Relaxed structures: Pmn21 Cu2ZnSiS4(010) on Fm-3m KCl(100)

3 cells of Cu2ZnSiS4(010) on 7 of KCl(100), with [10-1] along [01-3]; the film is strained by +4.2% and −1.8% in the plane and −1.0% along its normal. The learned potential PET-MAD placed the film on the substrate, for up to three pairs of terminations. DFT then relaxed up to 6 Å on each side of the interface, with the rest of the substrate held and the rest of the film rigid, and the same atoms of each slab alone.

The interface (42 Cl, 36 Cu, 42 K, 72 S, 18 Si and 18 Zn atoms), relaxed in r2SCAN+rVV10:
228
Lattice="4.4126 8.8252 0 -13.2377 4.4126 0 0 0 50.4" pbc="T T F"
Cl -0.003 0.002 7.505
K -6.62 2.208 7.531
K -2.207 2.208 7.531
Cl -8.828 4.414 7.505
Cl -4.415 4.414 7.505
Cl -0.002 4.414 7.505
K -11.032 6.621 7.531
K -6.62 6.621 7.531
K -2.207 6.621 7.531
K 2.205 6.621 7.531
Cl -8.828 8.827 7.505
Cl -4.415 8.827 7.505
Cl -0.002 8.827 7.505
K -6.62 11.033 7.531
Cl -6.617 2.209 10.623
Cl -2.204 2.209 10.623
K -13.23 4.418 10.623
K -8.818 4.418 10.623
K -4.405 4.418 10.623
K 0.007 4.418 10.623
Cl -11.029 6.622 10.623
Cl -6.617 6.622 10.623
Cl -2.204 6.622 10.623
Cl 2.209 6.622 10.623
K -8.818 8.83 10.623
K -4.405 8.83 10.623
K 0.007 8.83 10.623
Cl -6.617 11.035 10.623
Cl 0 0 13.747
K -6.619 2.206 13.747
K -2.206 2.206 13.747
Cl -8.825 4.413 13.747
Cl -4.413 4.413 13.747
Cl 0 4.413 13.747
K -11.031 6.619 13.747
K -6.619 6.619 13.747
K -2.206 6.619 13.747
K 2.206 6.619 13.747
Cl -8.825 8.825 13.747
Cl -4.413 8.825 13.747
Cl 0 8.825 13.747
K -6.619 11.031 13.747
K 0 0 16.868
Cl -6.619 2.206 16.868
Cl -2.206 2.206 16.868
K -8.825 4.413 16.868
K -4.413 4.413 16.868
K 0 4.413 16.868
Cl -11.031 6.619 16.868
Cl -6.619 6.619 16.868
Cl -2.206 6.619 16.868
Cl 2.206 6.619 16.868
K -8.825 8.825 16.868
K -4.413 8.825 16.868
K 0 8.825 16.868
Cl -6.619 11.031 16.868
Cl -0.007 0.017 19.948
K -11.027 6.62 19.893
Cl -8.822 8.821 19.949
K -6.64 2.217 20.044
K -2.181 2.219 19.97
Cl -8.82 4.367 19.983
Cl -0.013 4.463 19.959
K -6.654 6.608 19.962
K -2.198 6.613 20.032
K 2.233 6.632 19.958
Cl -0.041 8.851 20.042
K -6.643 11.025 19.968
Cl -4.414 4.414 20.096
Cl -4.38 8.798 20.063
Cl -11.022 6.634 22.842
Cl -2.102 2.342 23.018
Cl -6.744 6.503 22.989
Cl 2.291 6.639 22.986
Cl -6.714 11.037 22.997
K 0.017 0.069 23.084
K -8.982 4.411 23.134
K 0.138 4.438 23.053
K -8.858 8.792 23.095
K 0.148 8.948 23.141
K -4.567 8.716 23.187
K -4.417 4.409 23.26
Cl -2.408 10.953 23.589
Cl -2.031 6.67 23.68
S -10.927 4.772 25.943
S -4.293 2.364 26.01
S 1.563 3.845 25.98
S -5.013 6.242 26.026
Cu -1.357 7.037 25.968
S 0.804 7.757 25.986
S -5.78 9.666 26.007
Cu -2.083 10.672 25.978
Cu -7.042 5.551 26.516
Cu -0.512 3.328 26.554
Cu -7.842 9.188 26.591
Cu -8.505 12.925 26.592
S -1.206 1.265 26.906
S -8.566 7.131 26.857
S -2.661 8.664 26.891
Si -10.68 6.648 26.979
Si -4.738 8.114 27.048
Si 1.084 9.597 27.029
S -7.626 3.494 27.117
S -1.754 5.082 27.128
Zn 1.784 5.94 27.089
Zn -5.51 11.772 27.095
Zn -4.01 4.413 27.156
S -9.142 10.888 27.166
S -11.291 6.49 29.034
Zn -7.669 7.358 29.04
Zn -1.792 8.852 29.028
Zn -0.323 1.501 29.066
S -5.408 7.959 29.079
S 0.465 9.443 29.073
Si -6.953 3.688 29.156
Si -1.07 5.202 29.161
Si -8.427 11.054 29.197
S -4.879 4.224 29.288
S 1.011 5.708 29.263
S -6.348 11.58 29.259
Cu -10.231 4.799 30.143
Cu 1.537 7.745 30.15
Cu -10.937 8.458 30.138
Cu -5.046 9.938 30.148
Cu -3.564 2.583 30.154
S -1.414 3.307 30.171
S -8.013 5.273 30.171
Cu -4.338 6.266 30.155
S -2.127 6.766 30.182
S 3.752 8.223 30.195
S -8.772 9.158 30.18
S -2.888 10.641 30.175
S -4.333 2.332 32.307
S 1.55 3.803 32.307
S -10.985 4.764 32.316
S -5.101 6.235 32.316
S 0.782 7.706 32.316
S -5.804 9.686 32.307
Cu -0.684 3.343 32.358
Cu -7.274 5.511 32.356
Cu -1.39 6.981 32.356
Cu -8.038 9.227 32.358
Cu -2.155 10.698 32.358
Cu -8.745 12.865 32.356
S -1.205 1.291 33.245
S -8.56 7.175 33.245
S -2.676 8.645 33.245
Si -10.636 6.644 33.334
Si -4.752 8.115 33.334
Si 1.131 9.586 33.334
Zn -4.042 4.424 33.432
Zn 1.842 5.895 33.432
Zn -5.513 11.778 33.432
S -7.655 3.548 33.468
S -1.772 5.019 33.468
S -9.126 10.902 33.468
S -11.332 6.492 35.348
S -5.449 7.963 35.348
S 0.435 9.434 35.348
Zn -0.363 1.486 35.387
Zn -7.718 7.369 35.387
Zn -1.834 8.84 35.387
Si -6.963 3.704 35.483
Si -1.079 5.175 35.483
Si -8.434 11.058 35.483
S -4.885 4.233 35.574
S 0.998 5.704 35.574
S -6.356 11.588 35.574
Cu -3.594 2.572 36.46
S -1.423 3.294 36.503
Cu -10.247 4.819 36.461
S -8.013 5.276 36.51
Cu -4.364 6.29 36.461
S -2.129 6.747 36.51
Cu 1.52 7.76 36.461
S 3.754 8.217 36.51
Cu -10.948 8.456 36.46
S -8.777 9.177 36.503
Cu -5.065 9.927 36.46
S -2.894 10.648 36.503
S -4.339 2.348 38.618
S 1.544 3.818 38.618
S -10.986 4.76 38.627
S -5.102 6.231 38.627
S 0.781 7.702 38.627
S -5.81 9.702 38.618
Cu -0.68 3.341 38.678
Cu -7.265 5.506 38.677
Cu -1.382 6.977 38.677
Cu -8.034 9.225 38.678
Cu -2.151 10.696 38.678
Cu -8.736 12.861 38.677
S -1.199 1.292 39.549
S -8.553 7.175 39.549
S -2.67 8.646 39.549
Si -10.629 6.652 39.618
Si -4.745 8.123 39.618
Si 1.138 9.593 39.618
S -7.626 3.554 39.784
Zn -4.008 4.436 39.763
S -1.743 5.025 39.784
Zn 1.876 5.906 39.763
S -9.097 10.908 39.784
Zn -5.478 11.79 39.763
S -11.343 6.492 41.632
S -5.46 7.963 41.632
S 0.424 9.434 41.632
Zn -0.416 1.502 41.742
Zn -7.77 7.386 41.742
Zn -1.887 8.856 41.742
Si -6.993 3.72 41.844
Si -1.109 5.191 41.844
Si -8.463 11.074 41.844
S -4.886 4.21 41.929
S 0.998 5.681 41.929
S -6.356 11.565 41.929
Cu -3.325 2.642 42.232
Cu -10.027 4.799 42.222
Cu -4.144 6.269 42.222
Cu 1.74 7.74 42.222
Cu -10.679 8.525 42.232
Cu -4.795 9.996 42.232
S -1.357 3.341 42.909
S -7.987 5.301 42.881
S -2.103 6.772 42.881
S 3.78 8.243 42.881
S -8.712 9.224 42.909
S -2.828 10.695 42.909

The strained slab of Pmn21 Cu2ZnSiS4(010) alone (36 Cu, 72 S, 18 Si and 18 Zn atoms), relaxed in r2SCAN+rVV10:
144
Lattice="4.4126 8.8252 0 -13.2377 4.4126 0 0 0 30.24" pbc="T T F"
S -4.313 2.356 6.642
S 1.57 3.827 6.641
S -10.93 4.798 6.623
S -5.046 6.268 6.623
S 0.837 7.739 6.622
S -5.784 9.711 6.641
Cu -0.478 3.315 7.273
Cu -7.031 5.571 7.267
Cu -1.148 7.042 7.267
Cu -7.832 9.199 7.273
Cu -1.948 10.669 7.273
Cu -8.502 12.925 7.267
S -1.215 1.263 7.604
S -8.569 7.146 7.604
S -2.685 8.617 7.604
Si -10.686 6.653 7.684
Si -4.803 8.123 7.684
Si 1.081 9.593 7.684
Zn -4.101 4.434 7.784
Zn 1.782 5.905 7.784
Zn -5.572 11.788 7.784
S -7.674 3.537 7.882
S -1.791 5.007 7.881
S -9.145 10.891 7.882
S -11.307 6.491 9.742
S -5.423 7.962 9.742
S 0.46 9.433 9.742
Zn -0.333 1.488 9.767
Zn -7.687 7.372 9.767
Zn -1.804 8.842 9.767
Si -6.966 3.702 9.907
Si -1.083 5.173 9.907
Si -8.437 11.057 9.907
S -4.887 4.226 9.97
S 0.996 5.697 9.97
S -6.358 11.581 9.97
Cu -3.591 2.571 10.852
S -1.431 3.283 10.9
Cu -10.247 4.802 10.853
S -8.028 5.281 10.907
Cu -4.363 6.272 10.853
S -2.144 6.752 10.907
Cu 1.52 7.743 10.853
S 3.739 8.223 10.907
Cu -10.945 8.454 10.852
S -8.786 9.166 10.9
Cu -5.062 9.925 10.852
S -2.902 10.637 10.9
S -4.343 2.326 13.019
S 1.541 3.797 13.019
S -10.994 4.758 13.028
S -5.111 6.229 13.028
S 0.773 7.7 13.028
S -5.814 9.68 13.019
Cu -0.693 3.338 13.07
Cu -7.283 5.505 13.068
Cu -1.4 6.976 13.068
Cu -8.047 9.221 13.07
Cu -2.164 10.692 13.07
Cu -8.754 12.859 13.068
S -1.215 1.285 13.957
Si -10.645 6.638 14.046
S -8.569 7.169 13.957
Si -4.762 8.109 14.046
S -2.686 8.64 13.957
Si 1.122 9.58 14.046
Zn -4.051 4.418 14.144
Zn 1.832 5.889 14.144
Zn -5.522 11.773 14.144
S -7.665 3.542 14.179
S -1.781 5.013 14.179
S -9.135 10.897 14.179
Zn -0.373 1.48 16.099
S -11.341 6.486 16.06
Zn -7.727 7.363 16.099
S -5.458 7.957 16.06
Zn -1.844 8.834 16.099
S 0.425 9.428 16.06
Si -6.972 3.698 16.195
Si -1.089 5.169 16.195
Si -8.443 11.053 16.195
S -4.895 4.228 16.285
S 0.989 5.699 16.285
S -6.366 11.582 16.285
Cu -3.603 2.567 17.172
S -1.432 3.288 17.215
Cu -10.256 4.813 17.173
S -8.022 5.27 17.222
Cu -4.373 6.284 17.173
S -2.139 6.741 17.222
Cu 1.511 7.755 17.173
S 3.745 8.212 17.222
Cu -10.957 8.45 17.172
S -8.787 9.172 17.215
Cu -5.074 9.921 17.172
S -2.903 10.642 17.215
S -4.349 2.342 19.33
S 1.535 3.813 19.33
S -10.995 4.754 19.339
S -5.111 6.225 19.339
S 0.772 7.696 19.339
S -5.82 9.696 19.33
Cu -0.689 3.336 19.39
Cu -7.274 5.501 19.389
Cu -1.391 6.971 19.389
Cu -8.044 9.219 19.39
Cu -2.16 10.69 19.39
Cu -8.745 12.855 19.389
S -1.208 1.286 20.261
Si -10.638 6.646 20.33
S -8.562 7.17 20.261
Si -4.755 8.117 20.33
S -2.679 8.64 20.261
Si 1.129 9.588 20.33
S -7.636 3.548 20.496
Zn -4.017 4.43 20.475
S -1.752 5.019 20.496
Zn 1.867 5.901 20.475
S -9.106 10.902 20.496
Zn -5.488 11.784 20.475
S -11.352 6.486 22.344
S -5.469 7.957 22.344
S 0.414 9.428 22.344
Zn -0.425 1.496 22.454
Zn -7.78 7.38 22.454
Zn -1.896 8.851 22.454
Si -7.002 3.714 22.555
S -4.895 4.205 22.641
Si -1.118 5.185 22.555
S 0.989 5.676 22.641
Si -8.473 11.069 22.555
S -6.366 11.559 22.641
Cu -3.334 2.636 22.943
Cu -10.037 4.793 22.933
Cu -4.153 6.264 22.933
Cu 1.73 7.735 22.933
Cu -10.688 8.52 22.943
Cu -4.805 9.991 22.943
S -1.367 3.335 23.621
S -7.996 5.295 23.593
S -2.112 6.766 23.593
S 3.771 8.237 23.593
S -8.721 9.219 23.621
S -2.838 10.689 23.621
